Relaxed structures from a DFT study of N on Te's site beside a vacancy of Te in the same plane in free-standing monolayer 2H-MoTe2

They can include metastable forms and reference structures, such as a clean host or a free molecule. Learned potentials proposed many of the starting structures, and made any amorphous part.

A slab (Mo36NTe70, charge +2, net moment 1 μB), relaxed in r2SCAN+rVV10:
107
Lattice="21.2375 0 0 -10.6187 18.3922 0 0 0 20" pbc="T T F"
Te 0.191 1.886 7.905
Te -8.634 17.205 8.115
Te 17.501 1.98 8.243
Te 3.627 2.042 8.32
Te 14.091 2.035 8.34
Te -3.498 8.213 8.298
Te -0.039 8.202 8.299
Te 10.617 14.309 8.343
Te 5.17 17.289 8.267
Te -5.22 17.35 8.342
Te 8.842 17.478 8.342
Te 7.124 2.058 8.367
Te 10.618 2.073 8.411
Te 5.257 5.137 8.399
Te 8.836 5.137 8.405
Te 12.403 5.138 8.4
Te 3.492 8.162 8.401
Te 7.054 8.18 8.415
Te 10.611 8.182 8.413
Te 14.166 8.198 8.388
Te -5.299 11.224 8.395
Te -1.763 11.248 8.404
Te 1.765 11.216 8.416
Te 5.303 11.221 8.402
Te 8.838 11.242 8.395
Te 12.38 11.236 8.374
Te -7.029 14.248 8.362
Te -3.505 14.29 8.371
Te 0.004 14.296 8.394
Te 3.519 14.267 8.399
Te 7.071 14.317 8.369
Te -1.745 17.367 8.384
Te 1.737 17.365 8.399
Te 1.548 5.057 8.54
Te 16.041 5.173 8.457
Mo 19.592 1.504 9.939
Mo -10.231 18.31 9.914
Mo 1.634 2.707 10.122
Mo 15.836 3.024 10.145
Te -1.761 4.31 10.107
Mo -8.821 15.349 10.106
Mo 8.864 15.377 10.12
Mo -7.067 18.342 10.074
Mo 6.787 18.32 10.109
Mo 7.11 0.018 10.17
Mo 10.609 0.013 10.195
Mo 5.361 3.071 10.166
Mo 8.842 3.095 10.198
Mo 12.417 3.084 10.195
Mo 7.049 6.135 10.205
Mo 10.619 6.133 10.203
Mo 3.488 6.16 10.205
Mo 14.169 6.187 10.186
Mo -3.295 6.375 10.161
Mo -0.305 6.407 10.184
Mo -5.26 9.168 10.186
Mo -1.77 9.168 10.192
Mo 1.707 9.152 10.207
Mo 5.27 9.185 10.21
Mo 8.833 9.209 10.201
Mo 12.398 9.22 10.193
Mo 3.543 12.235 10.202
Mo 14.152 12.235 10.177
Mo -3.538 12.264 10.188
Mo 0.002 12.26 10.201
Mo 7.071 12.284 10.185
Mo 10.625 12.287 10.169
Mo -5.276 15.313 10.153
Mo -1.763 15.324 10.188
Mo 1.764 15.318 10.194
Mo 5.297 15.342 10.168
Mo 3.541 18.389 10.172
N 0.224 1.773 10.833
Te 8.934 17.6 11.739
Te 1.524 4.969 11.81
Te 3.539 2.002 11.904
Te 17.67 2.01 11.901
Te 16.071 5.145 11.866
Te -7.076 14.31 11.934
Te 7.114 14.367 11.948
Te 10.625 14.373 11.924
Te -8.786 17.375 11.949
Te -5.306 17.372 11.925
Te 7.092 2.045 11.993
Te 14.149 2.035 12.006
Te 10.623 2.07 11.985
Te 5.253 5.101 11.987
Te 8.837 5.13 12.003
Te 12.42 5.135 11.993
Te 3.488 8.154 12.019
Te 7.059 8.179 12
Te 10.619 8.189 11.989
Te 14.174 8.195 11.99
Te -5.311 11.233 11.976
Te -1.775 11.246 11.985
Te 1.765 11.222 11.993
Te 5.318 11.24 11.999
Te 8.851 11.271 11.978
Te 12.376 11.261 11.989
Te -3.538 14.309 11.983
Te -0.001 14.306 11.997
Te 3.543 14.291 11.98
Te 5.237 17.326 12.035
Te -1.771 17.372 11.988
Te 1.76 17.375 11.978
Te -3.502 8.186 12.059
Te -0.048 8.179 12.095

A slab (Mo36NTe70, charge +2, net moment 1 μB), relaxed in r2SCAN+rVV10:
107
Lattice="21.2375 0 0 -10.6187 18.3922 0 0 0 20" pbc="T T F"
Te 0.017 1.987 7.916
Te 1.762 5.123 8.304
Te -3.569 8.202 8.328
Te 0.019 8.171 8.35
Te 3.555 2.049 8.361
Te 17.717 2.047 8.358
Te 14.164 2.054 8.437
Te -1.788 5.072 8.377
Te 5.296 5.125 8.437
Te 15.905 5.128 8.385
Te 1.788 11.238 8.45
Te -7.067 14.296 8.443
Te -3.524 14.301 8.445
Te 10.615 14.291 8.429
Te -8.837 17.339 8.362
Te -5.281 17.36 8.4
Te 5.323 17.377 8.437
Te 8.849 17.366 8.364
Te 7.086 2.05 8.451
Te 10.625 2.058 8.476
Te 8.838 5.12 8.482
Te 12.376 5.119 8.466
Te 3.531 8.161 8.476
Te 7.071 8.173 8.486
Te 10.606 8.18 8.49
Te 14.152 8.185 8.464
Te -5.318 11.241 8.451
Te -1.756 11.23 8.46
Te 5.312 11.235 8.489
Te 8.844 11.237 8.483
Te 12.38 11.239 8.465
Te 0.018 14.309 8.465
Te 3.556 14.305 8.477
Te 7.086 14.306 8.473
Te -1.749 17.376 8.461
Te 1.792 17.378 8.477
Mo 0.016 0.188 10.044
Mo -1.444 2.884 10.016
Mo 1.561 2.984 10.003
Mo -0.026 6.101 10.074
Mo -3.529 6.216 10.106
Mo 3.533 0.001 10.155
Mo 17.754 0.033 10.184
Mo 5.275 3.081 10.211
Mo 15.966 3.103 10.191
Mo 3.474 6.064 10.223
Mo 14.171 6.134 10.244
Mo -1.781 9.09 10.179
Mo -5.263 9.177 10.236
Mo 1.724 9.177 10.236
Mo -3.546 12.253 10.242
Mo -5.299 15.342 10.231
Mo 12.374 15.332 10.208
Mo 8.888 15.369 10.223
Mo -3.553 18.387 10.236
Mo 10.635 0.012 10.266
Mo 14.203 0.033 10.251
Mo 8.838 3.074 10.268
Mo 12.418 3.077 10.261
Mo 7.045 6.122 10.275
Mo 10.617 6.132 10.281
Mo 5.301 9.184 10.281
Mo 8.835 9.199 10.289
Mo 12.391 9.207 10.272
Mo 0.031 12.251 10.25
Mo 3.533 12.255 10.276
Mo 7.086 12.267 10.281
Mo 10.621 12.276 10.265
Mo 14.152 12.261 10.254
Mo -1.767 15.325 10.254
Mo 1.789 15.326 10.269
Mo 5.328 15.355 10.262
N 0.013 2.029 10.863
Te 3.362 2.069 11.899
Te 17.924 2.186 11.876
Te 1.56 4.952 11.918
Te -8.915 17.474 11.923
Te 7.027 2.044 12.031
Te 14.231 2.08 12.037
Te 5.236 5.081 12.045
Te 16.036 5.134 11.977
Te -0.045 8.037 11.975
Te -3.49 8.107 12.032
Te 3.486 8.116 12.026
Te 14.189 8.175 12.042
Te -5.301 11.226 12.04
Te -1.76 11.165 11.991
Te -7.087 14.339 12.025
Te -3.544 14.301 12.04
Te 10.63 14.347 12.042
Te 7.12 14.354 12.046
Te -5.354 17.397 12.013
Te -1.777 17.379 12.045
Te 5.389 17.429 12.032
Te 8.957 17.509 11.956
Te 10.631 2.058 12.058
Te 8.83 5.108 12.072
Te 12.415 5.115 12.063
Te 7.059 8.16 12.084
Te 10.622 8.179 12.077
Te 1.759 11.204 12.061
Te 5.305 11.237 12.075
Te 8.855 11.255 12.079
Te 12.392 11.255 12.068
Te 0.004 14.297 12.052
Te 3.563 14.317 12.066
Te 1.808 17.389 12.052

A slab (Mo36NTe70, charge +2, net moment 3 μB), relaxed in r2SCAN+rVV10:
107
Lattice="21.2375 0 0 -10.6187 18.3922 0 0 0 20" pbc="T T F"
Te 0.008 1.989 7.918
Te 17.718 2.045 8.34
Te 1.757 5.127 8.326
Te -3.563 8.197 8.335
Te 3.543 2.055 8.376
Te 14.172 2.059 8.449
Te -1.787 5.078 8.359
Te 5.295 5.123 8.444
Te 15.912 5.129 8.38
Te 0.019 8.171 8.351
Te -5.316 11.239 8.446
Te -7.069 14.296 8.44
Te -3.524 14.303 8.446
Te 10.615 14.288 8.428
Te -8.836 17.342 8.361
Te -5.287 17.362 8.405
Te 5.318 17.372 8.433
Te 8.844 17.367 8.371
Te 7.087 2.054 8.451
Te 10.625 2.057 8.479
Te 8.838 5.121 8.484
Te 12.381 5.121 8.466
Te 3.53 8.168 8.471
Te 7.073 8.174 8.49
Te 10.608 8.176 8.487
Te 14.154 8.182 8.466
Te -1.76 11.233 8.457
Te 1.787 11.238 8.455
Te 5.313 11.232 8.485
Te 8.842 11.236 8.481
Te 12.383 11.238 8.465
Te 0.016 14.308 8.46
Te 3.551 14.306 8.478
Te 7.084 14.303 8.467
Te -1.754 17.379 8.462
Te 1.79 17.38 8.471
Mo 0.017 0.188 10.047
Mo -1.476 2.899 10.002
Mo 1.531 2.977 10.024
Mo -0.044 6.109 10.082
Mo -3.525 6.198 10.105
Mo 3.527 0.003 10.161
Mo 7.061 0.003 10.238
Mo 14.202 0.024 10.25
Mo 17.74 0.043 10.181
Mo 5.279 3.075 10.218
Mo 16 3.108 10.187
Mo 3.484 6.087 10.23
Mo 14.183 6.127 10.245
Mo -1.772 9.097 10.18
Mo -5.262 9.179 10.235
Mo 1.724 9.171 10.238
Mo -3.551 12.253 10.24
Mo 0.023 12.252 10.249
Mo -5.304 15.338 10.23
Mo 12.372 15.335 10.206
Mo 8.885 15.362 10.22
Mo 10.635 0.007 10.266
Mo 8.838 3.076 10.27
Mo 12.414 3.084 10.262
Mo 7.045 6.122 10.278
Mo 10.621 6.129 10.282
Mo 5.297 9.182 10.281
Mo 8.843 9.2 10.288
Mo 12.388 9.204 10.271
Mo -7.077 12.262 10.252
Mo 3.542 12.254 10.274
Mo 7.082 12.267 10.278
Mo 10.62 12.271 10.263
Mo -1.762 15.327 10.253
Mo 1.778 15.334 10.267
Mo 5.331 15.351 10.259
N -0.001 2.023 10.856
Te 3.358 2.07 11.904
Te 17.936 2.177 11.886
Te 1.566 4.972 11.915
Te -8.918 17.47 11.928
Te 8.946 17.504 11.945
Te 7.032 2.045 12.039
Te 14.243 2.083 12.023
Te 5.239 5.083 12.049
Te 16.046 5.129 11.982
Te -0.048 8.045 11.984
Te -3.487 8.102 12.022
Te 3.486 8.129 12.038
Te 14.19 8.174 12.039
Te -5.3 11.225 12.041
Te -1.765 11.17 11.993
Te -7.09 14.337 12.024
Te -3.543 14.303 12.037
Te 10.629 14.343 12.039
Te 7.118 14.351 12.045
Te -5.356 17.394 12.014
Te -1.78 17.379 12.044
Te 5.385 17.424 12.03
Te 10.632 2.055 12.058
Te 8.833 5.109 12.075
Te 12.421 5.117 12.065
Te 7.063 8.164 12.082
Te 10.624 8.177 12.079
Te 1.76 11.208 12.055
Te 5.307 11.237 12.076
Te 8.854 11.256 12.077
Te 12.396 11.255 12.064
Te 0.002 14.297 12.053
Te 3.559 14.319 12.059
Te 1.806 17.391 12.055

A slab (Mo36NTe70, net moment 3 μB), relaxed in r2SCAN+rVV10:
107
Lattice="21.2375 0 0 -10.6187 18.3922 0 0 0 20" pbc="T T F"
Te 0.008 2.009 7.954
Te 1.784 5.049 8.17
Te 15.843 5.107 8.237
Te -3.56 8.215 8.211
Te -0.02 8.187 8.226
Te -8.77 17.298 8.167
Te 3.548 2.042 8.317
Te 7.097 2.035 8.297
Te 10.622 2.045 8.334
Te 5.327 5.092 8.281
Te 12.338 5.112 8.323
Te 7.053 8.175 8.329
Te 10.594 8.182 8.333
Te 5.301 11.235 8.335
Te 12.376 11.245 8.311
Te -5.314 11.269 8.299
Te 1.78 11.259 8.31
Te -7.056 14.291 8.326
Te -3.506 14.299 8.302
Te 0.024 14.312 8.324
Te 7.077 14.319 8.324
Te 10.61 14.301 8.296
Te -5.254 17.351 8.264
Te -1.737 17.366 8.346
Te 1.802 17.382 8.344
Te 5.345 17.405 8.329
Te 8.869 17.397 8.327
Te 14.154 2.058 8.362
Te 17.731 2.143 8.357
Te 8.828 5.109 8.359
Te 3.485 8.13 8.428
Te 14.161 8.19 8.408
Te -1.76 11.202 8.416
Te 8.829 11.243 8.36
Te 3.557 14.315 8.368
Mo 0.202 0.067 9.947
Mo 1.593 3.012 9.979
Mo -7.07 18.315 10.032
Mo 7.073 0.007 10.102
Mo 10.65 0.013 10.135
Mo 14.196 0.004 10.144
Mo 17.701 0.075 10.121
Mo 8.836 3.036 10.128
Mo 5.349 3.079 10.091
Mo 12.363 3.09 10.141
Mo 15.879 3.18 10.142
Mo 3.523 5.935 10.101
Mo 7.029 6.135 10.128
Mo 10.606 6.144 10.138
Mo 14.11 6.062 10.138
Mo 0.409 6.317 10.092
Mo 17.214 6.424 10.132
Mo -1.797 9.03 10.124
Mo 5.318 9.203 10.138
Mo 8.823 9.175 10.136
Mo 12.34 9.234 10.132
Mo -5.222 9.275 10.129
Mo 1.634 9.253 10.128
Mo 3.538 12.237 10.14
Mo 14.153 12.241 10.116
Mo -3.59 12.289 10.123
Mo 0.067 12.288 10.133
Mo 7.051 12.288 10.136
Mo 10.635 12.282 10.117
Mo -5.261 15.339 10.094
Mo -1.754 15.302 10.123
Mo 1.767 15.345 10.14
Mo 8.869 15.324 10.101
Mo -8.857 15.355 10.07
Mo 5.346 15.364 10.136
Mo -1.424 2.485 10.222
Te -1.834 5.062 10.171
N 0.153 1.845 10.922
Te 3.44 2.021 11.766
Te 3.472 8.094 11.823
Te -1.766 11.198 11.839
Te 8.993 17.479 11.796
Te 7.056 2.026 11.92
Te 10.607 2.045 11.937
Te 14.152 2.061 11.924
Te 17.738 2.14 11.94
Te 5.299 5.064 11.937
Te 8.816 5.103 11.906
Te 7.05 8.166 11.943
Te 10.596 8.186 11.939
Te 14.162 8.198 11.859
Te 5.304 11.235 11.944
Te -5.322 11.283 11.947
Te 8.843 11.255 11.902
Te 12.378 11.263 11.933
Te -7.079 14.333 11.863
Te -3.533 14.316 11.926
Te 0.009 14.313 11.941
Te 3.561 14.317 11.911
Te 7.11 14.342 11.929
Te 10.636 14.337 11.899
Te -8.832 17.406 11.871
Te -5.318 17.377 11.886
Te -1.768 17.37 11.896
Te 1.795 17.382 11.938
Te 5.371 17.403 11.94
Te 1.737 4.921 11.961
Te 12.336 5.116 11.957
Te 15.844 5.116 12.038
Te -0.017 8.145 12.005
Te -3.557 8.222 12.046
Te 1.774 11.248 11.959

A slab (Mo36NTe70, net moment 1 μB), relaxed in r2SCAN+rVV10:
107
Lattice="21.2375 0 0 -10.6187 18.3922 0 0 0 20" pbc="T T F"
Te -0.06 2.063 7.951
Te 1.73 5.114 8.236
Te 7.041 2.045 8.339
Te 14.054 1.95 8.337
Te 3.482 2.08 8.33
Te 15.822 4.917 8.34
Te 12.269 5.008 8.299
Te 5.296 5.113 8.33
Te 0.03 8.233 8.286
Te -3.417 8.307 8.332
Te -5.274 11.365 8.281
Te 10.631 14.271 8.335
Te -3.518 14.357 8.347
Te -8.841 17.349 8.25
Te -5.31 17.384 8.304
Te 8.867 17.368 8.337
Te 10.559 2 8.371
Te 17.682 2.051 8.356
Te 8.814 5.095 8.39
Te 10.685 8.14 8.386
Te 3.554 8.151 8.404
Te 7.105 8.169 8.375
Te 5.342 11.229 8.377
Te 8.887 11.213 8.392
Te 12.45 11.182 8.371
Te -1.734 11.331 8.364
Te 1.809 11.257 8.375
Te -7.075 14.314 8.359
Te 0.024 14.326 8.358
Te 3.568 14.298 8.38
Te 7.103 14.293 8.367
Te 1.759 17.336 8.371
Te -1.784 17.376 8.36
Te 5.32 17.357 8.366
Te 14.357 8.054 8.482
Mo 0.085 0.155 9.994
Mo 1.524 3.044 9.995
Mo 7.039 0.01 10.138
Mo 17.714 0.004 10.138
Mo 5.277 3.089 10.123
Te -2.179 5.282 10.121
Mo 3.509 6.034 10.134
Mo 0.206 6.267 10.116
Mo 8.895 15.313 10.136
Mo -5.299 15.37 10.132
Mo 12.367 15.354 10.111
Mo -7.113 18.377 10.073
Mo -1.516 2.689 10.159
Mo 15.788 2.896 10.161
Mo 8.795 3.03 10.163
Mo 12.317 3.021 10.173
Mo 13.975 5.837 10.171
Mo 7.038 6.126 10.165
Mo 10.623 6.089 10.175
Mo 16.451 6.835 10.157
Mo 12.478 9.142 10.169
Mo 1.758 9.207 10.159
Mo 5.347 9.189 10.174
Mo 8.898 9.154 10.175
Mo -1.632 9.295 10.154
Mo -5.125 9.478 10.161
Mo 10.685 12.241 10.157
Mo -7.035 12.257 10.153
Mo -3.546 12.331 10.156
Mo 0.037 12.306 10.165
Mo 3.579 12.257 10.174
Mo 7.11 12.256 10.172
Mo -1.755 15.343 10.157
Mo 1.781 15.312 10.171
Mo 5.341 15.322 10.166
Mo 3.52 18.348 10.17
Mo -0.019 18.362 10.167
N 0.019 1.963 10.913
Te 3.359 2.069 11.813
Te 6.998 2.037 11.947
Te 17.747 2.063 11.931
Te 8.803 5.087 11.948
Te 3.535 8.114 11.913
Te 14.364 8.058 11.85
Te 8.898 11.225 11.948
Te 10.651 14.308 11.938
Te -7.093 14.352 11.908
Te -3.541 14.371 11.95
Te -5.368 17.41 11.922
Te -1.811 17.38 11.949
Te -8.895 17.451 11.879
Te 8.969 17.46 11.856
Te 10.548 1.998 11.966
Te 14.067 1.953 12.002
Te 15.846 4.918 11.983
Te 1.664 4.984 11.95
Te 12.273 5.007 12.049
Te 5.264 5.083 11.957
Te 10.689 8.143 11.962
Te 0.026 8.184 12
Te 7.1 8.16 11.972
Te -3.41 8.3 11.979
Te 1.801 11.245 11.957
Te 5.343 11.23 11.972
Te 12.454 11.199 11.951
Te -1.741 11.323 11.953
Te -5.278 11.375 12.034
Te 0.011 14.327 11.97
Te 3.573 14.304 11.962
Te 7.131 14.321 11.954
Te 1.757 17.338 11.969
Te 5.352 17.367 11.95

A slab (Mo36NTe70, net moment 1 μB), relaxed in r2SCAN+rVV10:
107
Lattice="21.2375 0 0 -10.6187 18.3922 0 0 0 20" pbc="T T F"
Te 0.015 2.006 7.948
Te 1.792 5.057 8.168
Te 15.831 5.107 8.221
Te -3.557 8.219 8.212
Te -0.008 8.202 8.222
Te -8.774 17.299 8.181
Te 3.549 2.044 8.325
Te 7.095 2.034 8.304
Te 10.617 2.042 8.343
Te 17.722 2.135 8.345
Te 5.33 5.095 8.289
Te 12.328 5.106 8.318
Te 7.057 8.178 8.339
Te 10.597 8.181 8.345
Te 5.305 11.239 8.347
Te 12.379 11.242 8.323
Te -5.313 11.273 8.304
Te 1.784 11.264 8.318
Te -7.057 14.289 8.349
Te -3.508 14.302 8.311
Te 0.022 14.312 8.333
Te 7.08 14.32 8.337
Te 10.61 14.3 8.31
Te -5.257 17.351 8.274
Te 5.339 17.402 8.335
Te 8.866 17.401 8.345
Te 14.149 2.058 8.375
Te 8.828 5.11 8.377
Te 3.492 8.136 8.438
Te 14.17 8.177 8.444
Te -1.761 11.203 8.432
Te 8.834 11.243 8.382
Te 3.558 14.316 8.385
Te -1.741 17.365 8.361
Te 1.797 17.379 8.35
Mo 0.203 0.086 9.959
Mo 1.587 3.022 9.975
Te -1.835 5.079 9.984
Mo -7.072 18.316 10.043
Mo 7.067 0.01 10.113
Mo 10.652 0.013 10.145
Mo 17.688 0.084 10.126
Mo 8.832 3.031 10.139
Mo 5.35 3.082 10.099
Mo 12.352 3.1 10.148
Mo 15.887 3.193 10.138
Mo 3.523 5.937 10.105
Mo 14.103 6.008 10.143
Mo 7.025 6.14 10.14
Mo 0.404 6.325 10.083
Mo 17.194 6.412 10.122
Mo -1.789 9.014 10.127
Mo 12.334 9.238 10.146
Mo -5.187 9.288 10.137
Mo 1.636 9.257 10.135
Mo 14.157 12.228 10.131
Mo -3.598 12.296 10.134
Mo 0.072 12.291 10.143
Mo 10.646 12.284 10.135
Mo -5.257 15.344 10.108
Mo -1.756 15.297 10.135
Mo 8.87 15.323 10.116
Mo -8.865 15.358 10.085
Mo 5.351 15.369 10.148
Mo -1.434 2.504 10.204
Mo 10.618 6.143 10.151
Mo 5.325 9.207 10.15
Mo 8.826 9.168 10.152
Mo 3.541 12.235 10.153
Mo 7.051 12.293 10.151
Mo 1.761 15.348 10.151
Mo 3.571 18.388 10.152
N 0.141 1.864 10.922
Te 3.432 2.029 11.768
Te 3.473 8.095 11.828
Te 14.18 8.178 11.841
Te -1.767 11.191 11.838
Te 8.987 17.492 11.798
Te 7.051 2.027 11.932
Te 10.604 2.043 11.948
Te 14.157 2.067 11.918
Te 17.752 2.157 11.94
Te 5.295 5.065 11.946
Te 8.816 5.103 11.912
Te 8.847 11.254 11.914
Te -7.078 14.331 11.871
Te -3.533 14.317 11.941
Te 3.561 14.319 11.919
Te 7.111 14.346 11.945
Te 10.636 14.339 11.918
Te -8.836 17.413 11.881
Te -5.321 17.381 11.9
Te -1.771 17.371 11.903
Te 1.723 4.928 11.957
Te 12.334 5.106 11.98
Te -0.013 8.138 12.009
Te -3.545 8.203 12.044
Te 7.051 8.166 11.959
Te 10.602 8.183 11.957
Te 1.775 11.248 11.971
Te 5.306 11.236 11.959
Te -5.315 11.28 11.966
Te 12.384 11.258 11.954
Te 0.008 14.311 11.955
Te 1.792 17.382 11.951
Te 5.368 17.409 11.951
Te 15.864 5.115 12.052

A slab (Mo36NTe70, net moment 1 μB), relaxed in r2SCAN+rVV10:
107
Lattice="21.2375 0 0 -10.6187 18.3922 0 0 0 20" pbc="T T F"
Te -0.003 2.014 7.91
Te -1.789 5.079 8.16
Te 3.555 2.047 8.348
Te 17.725 2.059 8.338
Te 1.734 5.129 8.323
Te 15.941 5.135 8.387
Te 0.012 8.139 8.368
Te -3.554 8.162 8.368
Te -1.76 11.24 8.438
Te 10.612 14.294 8.448
Te -8.855 17.359 8.387
Te -5.287 17.363 8.414
Te 5.316 17.377 8.442
Te 8.854 17.378 8.393
Te 7.086 2.053 8.46
Te 10.626 2.057 8.486
Te 14.171 2.055 8.453
Te 5.286 5.129 8.457
Te 8.839 5.118 8.5
Te 12.387 5.119 8.482
Te 3.535 8.163 8.468
Te 7.071 8.175 8.505
Te 10.609 8.175 8.504
Te 14.149 8.175 8.462
Te -5.312 11.233 8.457
Te 1.781 11.232 8.466
Te 5.312 11.233 8.504
Te 8.841 11.235 8.502
Te 12.381 11.236 8.487
Te -7.074 14.295 8.451
Te -3.529 14.303 8.46
Te 0.016 14.308 8.471
Te 3.552 14.305 8.493
Te 7.083 14.307 8.487
Te -1.754 17.376 8.471
Te 1.784 17.378 8.481
Mo -1.495 3.04 9.949
Mo 1.558 2.967 9.986
Mo -0.156 6.012 10.049
Mo -0.002 0.244 10.06
Mo -3.403 6.091 10.079
Mo 3.529 0.017 10.159
Mo 7.065 0.002 10.243
Mo 17.741 0.054 10.182
Mo 5.264 3.071 10.213
Mo 16.007 3.107 10.177
Mo 3.454 6.09 10.223
Mo 14.198 6.133 10.244
Mo -1.767 9.131 10.168
Mo -5.286 9.165 10.23
Mo 1.74 9.154 10.23
Mo -3.535 12.244 10.242
Mo -5.313 15.34 10.238
Mo 12.373 15.335 10.218
Mo 8.881 15.369 10.237
Mo 10.63 0.01 10.273
Mo 14.196 0.019 10.255
Mo 8.841 3.067 10.277
Mo 12.417 3.077 10.268
Mo 7.045 6.124 10.286
Mo 10.623 6.131 10.293
Mo 5.287 9.178 10.291
Mo 8.842 9.196 10.304
Mo 12.396 9.193 10.282
Mo 0.005 12.246 10.251
Mo -7.072 12.261 10.261
Mo 3.535 12.251 10.284
Mo 7.082 12.27 10.295
Mo 10.615 12.276 10.279
Mo -1.763 15.325 10.259
Mo 1.779 15.332 10.275
Mo 5.329 15.359 10.271
N -0.03 2.104 10.82
Te 3.351 2.079 11.904
Te 17.967 2.214 11.855
Te 1.497 4.936 11.887
Te -0.068 7.99 11.937
Te -8.925 17.492 11.918
Te 7.021 2.047 12.034
Te 14.257 2.085 12.018
Te 5.216 5.081 12.035
Te 16.099 5.125 11.958
Te -3.461 8.055 11.971
Te 3.472 8.114 12.043
Te -5.288 11.208 12.037
Te -1.765 11.163 12.004
Te 1.745 11.189 12.048
Te -7.09 14.336 12.032
Te -3.547 14.297 12.034
Te 10.63 14.352 12.05
Te -5.36 17.402 12.012
Te -1.782 17.377 12.047
Te 5.386 17.44 12.033
Te 8.939 17.528 11.953
Te 10.634 2.055 12.064
Te 8.831 5.104 12.077
Te 12.438 5.114 12.062
Te 7.055 8.16 12.09
Te 10.629 8.173 12.088
Te 14.199 8.162 12.051
Te 5.299 11.233 12.082
Te 8.853 11.254 12.089
Te 12.4 11.25 12.067
Te 0 14.29 12.053
Te 3.556 14.317 12.065
Te 7.113 14.358 12.056
Te 1.801 17.391 12.057

A slab (Mo36NTe70, charge +1, net moment 2 μB), relaxed in r2SCAN+rVV10:
107
Lattice="21.2375 0 0 -10.6187 18.3922 0 0 0 20" pbc="T T F"
Te 0.013 1.99 7.919
Te 1.756 5.127 8.316
Te -3.569 8.197 8.342
Te 3.549 2.05 8.367
Te 17.717 2.048 8.353
Te 14.166 2.055 8.448
Te -1.79 5.073 8.361
Te 5.295 5.124 8.443
Te 15.909 5.131 8.385
Te 0.019 8.171 8.355
Te -5.317 11.24 8.449
Te -7.071 14.293 8.443
Te -3.526 14.301 8.448
Te 10.615 14.289 8.43
Te -8.84 17.341 8.362
Te -5.283 17.361 8.405
Te 5.32 17.374 8.434
Te 8.845 17.365 8.37
Te 7.085 2.053 8.45
Te 10.624 2.057 8.476
Te 8.836 5.118 8.487
Te 12.376 5.121 8.468
Te 3.53 8.162 8.475
Te 7.069 8.175 8.488
Te 10.606 8.178 8.487
Te 14.149 8.182 8.467
Te -1.761 11.231 8.456
Te 1.785 11.238 8.456
Te 5.313 11.233 8.485
Te 8.84 11.234 8.485
Te 12.379 11.238 8.466
Te 0.017 14.307 8.462
Te 3.552 14.304 8.481
Te 7.082 14.304 8.469
Te -1.752 17.375 8.464
Te 1.788 17.379 8.473
Mo 0.013 0.188 10.046
Mo -1.459 2.895 10.01
Mo 1.552 2.984 10.011
Mo -0.044 6.099 10.077
Mo -3.521 6.196 10.109
Mo 3.526 0 10.156
Mo 7.064 0.004 10.236
Mo 14.203 0.022 10.25
Mo 17.745 0.039 10.181
Mo 5.273 3.076 10.213
Mo 15.981 3.11 10.189
Mo 3.475 6.073 10.226
Mo 14.177 6.128 10.245
Mo -1.775 9.098 10.18
Mo -5.272 9.18 10.236
Mo 1.727 9.172 10.236
Mo -3.547 12.251 10.24
Mo 0.019 12.251 10.249
Mo -5.308 15.338 10.229
Mo 12.372 15.338 10.206
Mo 8.885 15.361 10.22
Mo 10.634 0.012 10.264
Mo 8.839 3.068 10.268
Mo 12.411 3.083 10.261
Mo 7.044 6.127 10.275
Mo 10.617 6.135 10.281
Mo 5.296 9.185 10.28
Mo 8.839 9.194 10.287
Mo 12.386 9.205 10.271
Mo 3.542 12.249 10.274
Mo 7.081 12.269 10.278
Mo 10.617 12.274 10.263
Mo 14.155 12.258 10.252
Mo -1.763 15.321 10.252
Mo 1.781 15.332 10.267
Mo 5.33 15.355 10.259
N 0.007 2.029 10.855
Te 3.36 2.067 11.898
Te 17.927 2.183 11.879
Te 1.559 4.961 11.915
Te -8.918 17.474 11.924
Te 8.948 17.503 11.947
Te 7.027 2.045 12.033
Te 14.234 2.079 12.024
Te 5.237 5.082 12.042
Te 16.039 5.132 11.981
Te -0.046 8.041 11.976
Te -3.491 8.106 12.02
Te 3.486 8.12 12.03
Te 14.184 8.174 12.039
Te -5.301 11.227 12.039
Te -1.765 11.169 11.993
Te -7.092 14.336 12.021
Te -3.546 14.302 12.034
Te 10.629 14.345 12.037
Te 7.117 14.353 12.043
Te -5.355 17.396 12.008
Te -1.779 17.377 12.038
Te 5.387 17.426 12.029
Te 10.63 2.055 12.057
Te 8.829 5.106 12.067
Te 12.414 5.117 12.061
Te 7.058 8.164 12.081
Te 10.621 8.178 12.077
Te 1.757 11.207 12.052
Te 5.306 11.237 12.074
Te 8.852 11.253 12.072
Te 12.391 11.255 12.062
Te 0.003 14.296 12.051
Te 3.559 14.316 12.056
Te 1.804 17.39 12.05
